Relaxed point defects in Te5Zn4Ge (P3m1)

Each is one defect in a periodic cell, named by the atoms that it adds and removes. Nearby atoms may have rearranged, and its site needn't be the most stable one. Unless it was free, the lattice is the bulk crystal's, which may come from another functional.

One interstitial H atom (Ge7HTe35Zn28, charge +1), loosely relaxed in r2SCAN+rVV10:
71
Lattice="8.5643 7.4169 0 -2.1411 11.1253 0 0 0 17.6669" pbc="T T T"
Zn 0.014 2.484 0.876
Zn 2.088 6.15 0.882
Zn 6.521 6.182 0.91
Zn 0.012 9.942 0.902
Zn 4.338 9.956 0.915
Zn 2.182 13.617 0.919
Zn 6.439 13.583 0.899
Te 0.03 2.494 3.494
Te 2.183 6.212 3.493
Te 6.45 6.203 3.518
Te 0.021 9.906 3.514
Te 4.312 9.912 3.524
Te 2.169 13.614 3.527
Te 6.454 13.618 3.512
Zn 0.041 4.96 4.372
Zn 4.32 4.957 4.387
Zn 2.171 8.677 4.39
Zn 6.467 8.674 4.384
Zn 0.024 12.375 4.382
Zn 4.321 12.38 4.393
Zn 6.45 16.085 4.387
Te 0.023 4.959 7.012
Te 4.3 4.96 7.02
Te 2.153 8.668 7.025
Te 6.443 8.664 7.023
Te 0.009 12.372 7.02
Te 4.294 12.372 7.027
Te 6.437 16.078 7.024
Zn 2.168 3.712 7.882
Zn 0.017 7.425 7.895
Zn 4.301 7.427 7.886
Zn -2.118 11.126 7.899
Zn 2.153 11.139 7.897
Zn 6.446 11.136 7.881
Zn 4.303 14.838 7.896
Te 2.159 3.719 10.528
Te 0.001 7.423 10.542
Te 4.276 7.421 10.533
Te -2.135 11.11 10.548
Te 6.417 11.137 10.533
Te 4.296 14.841 10.545
Te 2.155 11.138 10.55
Zn -0.004 2.466 11.311
Zn 2.14 6.181 11.404
Zn 6.412 6.185 11.39
Zn 0.032 9.885 11.413
Zn 4.3 9.878 11.401
Zn 2.162 13.608 11.406
Zn 6.437 13.594 11.419
Te 0.345 2.677 13.95
Te 6.336 6.119 14.055
Te 2.14 6.211 14.058
Te -0.045 9.891 14.064
Te 4.191 9.872 14.061
Te 2.195 13.584 14.065
Te 6.417 13.621 14.066
H 7.558 9.317 14.802
Ge 4.238 4.85 15.479
Ge 0.026 5.069 15.479
Ge 6.014 8.404 15.542
Ge 2.046 8.653 15.452
Ge 0.137 12.317 15.485
Ge 4.351 12.337 15.487
Ge 6.377 16.078 15.474
Te -2.108 11.151 17.541
Te 2.181 3.712 17.575
Te 0.013 7.453 17.575
Te 4.348 7.452 17.613
Te 6.456 11.147 17.55
Te 2.171 11.15 17.591
Te 4.313 14.847 17.58

One interstitial H atom (Ge7HTe35Zn28, charge -1), loosely relaxed in r2SCAN+rVV10:
71
Lattice="8.5643 7.4169 0 -2.1411 11.1253 0 0 0 17.6669" pbc="T T T"
Zn 0.003 2.481 0.875
Zn 2.221 6.236 0.908
Zn 6.461 6.231 0.884
Zn -0.011 9.941 0.916
Zn 4.356 9.891 0.887
Zn 2.182 13.614 0.94
Zn 6.471 13.565 0.927
Te 0.027 2.489 3.524
Te 6.458 6.207 3.535
Te 4.327 9.896 3.536
Te 2.159 6.202 3.553
Te 0.031 9.913 3.555
Te 2.177 13.621 3.572
Te 6.453 13.62 3.564
Zn 0.029 4.946 4.427
Zn 4.318 4.98 4.418
Zn 2.181 8.675 4.425
Zn 6.474 8.665 4.436
Zn 0.025 12.384 4.412
Zn 4.327 12.36 4.42
Zn 6.459 16.095 4.426
Te 0.028 4.965 7.067
Te 4.333 4.98 7.051
Te 2.174 8.667 7.067
Te 6.462 8.671 7.079
Te 0 12.391 7.051
Te 4.315 12.351 7.055
Te 6.46 16.091 7.069
Zn 2.198 3.742 7.909
Zn 2.145 11.152 7.909
Zn 4.326 14.821 7.902
Zn 0.038 7.431 7.96
Zn 4.325 7.439 7.97
Zn -2.107 11.134 7.995
Zn 6.464 11.136 7.975
Te 2.217 3.756 10.529
Te 2.141 11.15 10.532
Te 4.33 14.807 10.523
Te 0.039 7.429 10.597
Te 4.33 7.449 10.603
Te -2.116 11.144 10.626
Te 6.475 11.125 10.611
Zn 6.455 6.136 11.439
Zn 2.188 13.608 11.441
Zn 0.105 2.511 11.459
Zn 2.201 6.198 11.468
Zn 0.043 9.895 11.482
Zn 4.293 9.934 11.459
Zn 6.468 13.595 11.474
H 6.441 8.691 13.03
Te 0.333 2.656 14.049
Te 6.403 5.888 14.04
Te 3.979 10.053 14.045
Te 2.175 6.263 14.105
Te -0.091 9.913 14.113
Te 2.179 13.629 14.089
Te 6.451 13.552 14.106
Ge 6.435 8.683 14.63
Ge 4.273 4.924 15.511
Ge 0.088 4.992 15.501
Ge 2.053 8.708 15.509
Ge 0.076 12.389 15.498
Ge 4.266 12.387 15.503
Ge 6.392 16.001 15.505
Te 4.32 7.437 17.571
Te -2.112 11.148 17.573
Te 6.454 11.152 17.574
Te 2.174 3.727 17.656
Te 0.026 7.448 17.665
Te 2.187 11.141 17.656
Te 4.321 14.852 17.66

One interstitial H atom (Ge7HTe35Zn28, atomic moments summing to 0.6 μB), loosely relaxed in r2SCAN+rVV10:
71
Lattice="8.5643 7.4169 0 -2.1411 11.1253 0 0 0 17.6669" pbc="T T T"
Zn 0.001 2.478 0.879
Zn 2.109 6.175 0.942
Zn 6.448 6.192 0.881
Zn -0.013 9.916 0.882
Zn 4.301 9.885 0.898
Zn 2.155 13.608 0.89
Zn 6.426 13.578 0.886
Te 0.008 2.483 3.511
Te 6.44 6.194 3.503
Te 0.011 9.9 3.51
Te 4.293 9.897 3.525
Te 2.153 13.613 3.514
Te 6.431 13.601 3.515
Te 2.14 6.187 3.557
Zn 0.009 4.945 4.412
Zn 4.313 4.959 4.376
Zn 2.157 8.664 4.399
Zn 6.444 8.655 4.388
Zn 0.015 12.369 4.379
Zn 4.296 12.368 4.395
Zn 6.44 16.078 4.377
Te 0.007 4.954 7.042
Te 4.33 4.971 7.005
Te 2.152 8.67 7.037
Te 6.442 8.658 7.031
Te 0.014 12.376 7.017
Te 4.296 12.367 7.036
Te 6.441 16.083 7.021
Zn 2.194 3.736 7.841
Zn 0.016 7.426 7.908
Zn 4.3 7.427 7.903
Zn -2.113 11.131 7.913
Zn 2.153 11.141 7.91
Zn 6.438 11.123 7.913
Zn 4.314 14.835 7.906
Te 2.206 3.743 10.46
Te 4.289 7.421 10.546
Te 4.309 14.84 10.549
Te 0.013 7.424 10.551
Te -2.129 11.125 10.555
Te 2.16 11.138 10.556
Te 6.433 11.129 10.557
Zn 0.064 2.497 11.293
Zn 2.154 6.175 11.422
Zn 6.429 6.181 11.421
Zn 0.028 9.889 11.426
Zn 4.303 9.88 11.43
Zn 2.165 13.611 11.419
Zn 6.449 13.593 11.43
Te 0.481 2.737 13.867
Te 2.157 6.25 14.073
Te 6.373 6.163 14.065
Te -0.032 9.91 14.068
Te 4.224 9.882 14.072
Te 2.227 13.6 14.069
Te 6.436 13.597 14.068
H 7.398 9.247 14.629
Ge 0.107 12.374 15.449
Ge 4.27 4.915 15.476
Ge 0.068 5.002 15.452
Ge 6.195 8.537 15.498
Ge 2.101 8.673 15.473
Ge 4.343 12.346 15.471
Ge 6.397 16.07 15.458
Te 8.558 7.437 17.539
Te 2.146 3.718 17.599
Te -0.008 7.427 17.595
Te 4.237 7.388 17.647
Te 2.155 11.134 17.599
Te 6.425 11.111 17.567
Te 4.291 14.841 17.58
